Relaxed point defects in Bi4B6O15 (C2/c)

Each is one defect in a periodic cell, named by the atoms that it adds and removes. Nearby atoms may have rearranged, and its site needn't be the most stable one. Unless it was free, the lattice is the bulk crystal's, which may come from another functional.

Bi in place of one O atom (B36Bi25O89, charge +4, atomic moments summing to 0.9 μB), relaxed in r2SCAN:
150
Lattice="5.914 -6.7972 -0.0227 5.914 6.7972 -0.0227 -2.6625 0 19.2489" pbc="T T T"
O 4.305 -2.698 0.548
B 3.803 -1.329 0.536
O 10.22 -0.432 0.533
B 9.734 0.943 0.534
O 4.251 1.863 0.612
B 3.783 3.253 0.582
O 8.285 1.009 0.941
O 8.238 -3.484 0.962
O 2.346 -1.257 0.955
O 4.734 -4.97 1.205
O 4.71 -0.424 1.179
O 4.712 4.1 1.25
B 4.507 -3.597 1.71
B 10.418 -1.323 1.704
B 4.488 0.927 1.742
Bi 7.177 -1.382 1.87
Bi 1.258 0.885 1.886
Bi 7.182 3.145 1.888
O 5.721 -3.103 2.407
O 5.72 1.41 2.408
O 5.725 5.969 2.415
O 9.31 -1.267 2.649
O 3.4 -3.56 2.653
O 3.395 0.951 2.692
O 6.281 -4.917 3.821
B 6.171 -3.486 3.762
Bi 3.659 -1.331 3.825
O 6.272 -0.387 3.837
Bi 9.58 0.93 3.793
B 6.166 1.039 3.766
Bi 3.655 3.202 3.822
O 6.282 4.152 3.829
B 6.176 5.583 3.77
O 7.449 -2.762 3.97
O 1.537 -0.495 4.003
O 7.445 1.769 3.965
O 5.255 -2.919 4.794
O 5.248 1.617 4.791
O 5.256 6.15 4.798
O 3.056 -2.758 5.615
O 8.975 -0.49 5.591
O 3.054 1.79 5.62
O 4.231 -4.909 5.747
Bi 6.842 3.192 5.742
O 4.23 4.154 5.744
B 4.336 -3.481 5.817
Bi 6.846 -1.334 5.755
O 4.21 -0.373 5.751
Bi 0.93 0.936 5.774
B 4.328 1.056 5.819
B 4.337 5.582 5.819
O 7.09 -3.543 6.947
O 1.185 -1.282 6.942
O 7.089 0.958 6.89
O 4.772 -3.098 7.184
O 4.777 1.434 7.178
O 4.778 5.957 7.188
Bi 3.33 -1.377 7.694
Bi 9.237 0.902 7.651
Bi 3.316 3.171 7.687
B 5.998 0.928 7.843
B 5.985 -3.589 7.888
B 0.09 -1.326 7.882
O 5.75 -4.966 8.374
O 5.756 -0.435 8.367
O 5.781 4.106 8.386
O 2.238 -3.5 8.64
O 8.111 -1.239 8.614
O 2.219 1.065 8.611
B 6.665 -1.316 9.03
O 6.248 1.833 9.004
B 6.707 3.221 9.01
O 6.182 -2.691 9.068
O 0.312 -0.419 9.065
B 0.762 0.984 9.064
B 8.466 -0.891 10.02
O 8.965 0.454 10.041
B 2.55 1.374 10.012
B 2.581 -3.198 10.074
O 3.055 -1.852 10.112
O 3.143 2.696 10.109
O 6.979 -0.947 10.513
O 1.096 1.332 10.513
O 6.985 3.532 10.508
O 3.439 0.414 10.724
O 3.46 5.018 10.733
O 3.461 -4.093 10.777
Bi -0.011 -1.156 11.149
Bi 6.052 1.201 11.141
B 3.201 -0.995 11.245
B 9.127 1.318 11.174
B 3.243 3.674 11.189
Bi 5.855 -3.26 11.283
O 4.418 -5.95 12.004
O 4.404 -1.435 12.026
O 4.49 3.209 12.028
O 7.998 1.256 12.123
O 2.119 3.568 12.127
O 2.029 -0.966 12.156
Bi 3.023 1.491 12.796
B 4.406 -5.396 13.269
B 4.846 -1.043 13.373
Bi 8.189 -0.961 13.449
O 5.002 0.4 13.432
B 4.89 3.583 13.435
O 5.078 -4.236 13.485
Bi 2.199 -3.085 13.523
O 4.972 4.994 13.56
O 6.09 -1.747 13.703
O 6.109 2.855 13.778
O 3.854 -6.087 14.332
O 3.875 -1.553 14.428
O 3.859 2.924 14.407
Bi 0.882 0.871 14.608
O 1.632 -1.657 15.167
O 7.606 0.53 15.177
O 1.574 2.87 15.256
O 2.858 -4.111 15.411
O 2.843 0.425 15.438
Bi 5.527 1.34 15.412
O 2.883 4.882 15.43
B 2.946 -5.538 15.462
Bi 5.377 -2.981 15.513
B 2.924 -1.016 15.48
B 2.899 3.424 15.482
Bi -0.751 -1.341 15.766
O 5.726 -0.99 16.647
O -0.076 1.334 16.725
O 5.703 3.49 16.659
O 3.465 -5.996 16.758
O 3.38 -1.459 16.816
O 3.362 3.025 16.837
Bi 2.04 -3.225 17.598
B 4.583 -0.958 17.596
Bi 7.824 -0.884 17.563
B -1.282 1.305 17.582
B 4.55 3.493 17.62
Bi 2.021 1.307 17.764
O 4.368 -4.106 18.043
O 4.376 0.412 18.058
O 4.353 4.918 18.053
O 0.827 -1.04 18.303
O 6.763 1.232 18.283
O 0.836 3.545 18.358
O 4.741 -1.857 18.713
O -1.146 0.396 18.709
O 4.749 2.638 18.735
B 5.271 -3.198 18.757
B -0.64 -0.952 18.779
B 5.282 1.298 18.759
